Relaxed structures: Pm-3m NbO(100) on Fm-3m YSb(100)

1 cell of NbO(100) on 1 of YSb(100), with [001] along [011]; the film is strained by +4.0% and +4.0% in the plane and −1.6% along its normal. The learned potential PET-MAD placed the film on the substrate, for up to three pairs of terminations. DFT then relaxed up to 6 Å on each side of the interface, with the rest of the substrate held and the rest of the film rigid, and the same atoms of each slab alone.

The interface (9 Nb, 9 O, 4 Sb and 4 Y atoms), relaxed in r2SCAN+rVV10:
26
Lattice="4.3787 0 0 0 4.3787 0 0 0 35.84" pbc="T T F"
Sb 4.376 0.008 6.902
Y 2.186 2.198 7.151
Y 0.001 0.006 10.06
Sb 2.188 2.196 10.14
Sb 4.376 0.009 13.142
Y 2.187 2.199 13.211
Y 4.373 0.024 16.15
Sb 2.185 2.189 16.546
O 4.362 0.126 18.613
Nb 0.004 2.307 18.637
Nb 2.173 4.274 18.631
Nb 2.184 2.171 20.647
O 2.182 0.014 20.677
O 4.369 2.191 20.675
Nb 2.18 0.048 22.745
O 4.369 4.363 22.731
Nb 4.369 2.112 22.752
O 2.177 0.015 24.804
Nb 2.185 2.208 24.755
O 4.371 2.173 24.804
O 4.37 4.378 26.834
Nb 4.366 2.204 26.954
Nb 2.186 4.324 26.952
Nb 2.192 2.214 28.818
O 4.361 2.182 28.947
O 2.178 4.36 28.947

The strained slab of Pm-3m NbO(100) alone (9 Nb and 9 O atoms), relaxed in r2SCAN+rVV10:
18
Lattice="4.3787 0 0 0 4.3787 0 0 0 24" pbc="T T F"
O 0.01 0.001 6.718
Nb 0.022 2.191 7.044
Nb 2.196 4.367 7.04
O 2.203 0.003 9.032
O 0.014 2.172 9.033
Nb 2.206 2.189 8.96
Nb 0.009 2.193 11.14
O 0.017 4.376 11.075
Nb 2.209 4.355 11.136
Nb 2.209 2.202 13.129
O 2.2 0.008 13.178
O 0.015 2.167 13.178
O 0.014 4.371 15.208
Nb 0.01 2.198 15.328
Nb 2.209 4.318 15.326
Nb 2.215 2.208 17.192
O 0.006 2.175 17.32
O 2.201 4.354 17.321

The interface (9 Nb, 9 O, 4 Sb and 4 Y atoms), relaxed in r2SCAN+rVV10:
26
Lattice="4.3787 0 0 0 4.3787 0 0 0 35.84" pbc="T T F"
Sb 4.376 0.008 6.664
Y 2.186 2.198 6.913
Y 0.001 0.006 9.822
Sb 2.188 2.196 9.902
Y 2.176 2.174 12.919
Sb 4.375 4.372 13.048
Sb 2.285 2.272 15.905
Y 0.127 0.117 16.585
O 4.153 1.731 18.558
O 1.78 4.12 18.56
Nb 1.954 1.921 18.68
Nb 4.093 1.929 20.598
Nb 1.957 4.038 20.602
O 4.107 4.069 20.682
O 4.113 1.84 22.693
Nb 1.924 1.907 22.726
O 1.898 4.093 22.693
Nb 4.104 1.906 24.751
Nb 1.907 4.014 24.752
O 4.095 4.087 24.764
O 4.088 1.861 26.834
O 1.903 4.114 26.833
Nb 1.901 1.922 26.965
Nb 4.095 1.986 28.841
Nb 1.881 3.994 28.843
O 4.079 4.171 29.179

The strained slab of Pm-3m NbO(100) alone (9 Nb and 9 O atoms), relaxed in r2SCAN+rVV10:
18
Lattice="4.3787 0 0 0 4.3787 0 0 0 24" pbc="T T F"
O 4.127 1.877 6.717
O 1.938 4.054 6.718
Nb 1.936 1.907 6.837
Nb 4.13 1.89 8.7
Nb 1.936 4.026 8.704
O 4.127 4.065 8.825
O 4.125 1.86 10.838
O 1.939 4.087 10.838
Nb 1.935 1.903 10.885
Nb 4.132 1.913 12.883
Nb 1.935 4.021 12.884
O 4.124 4.095 12.896
O 4.117 1.869 14.966
O 1.931 4.121 14.965
Nb 1.93 1.929 15.097
Nb 4.124 1.994 16.973
Nb 1.909 4.001 16.975
O 4.107 4.178 17.311
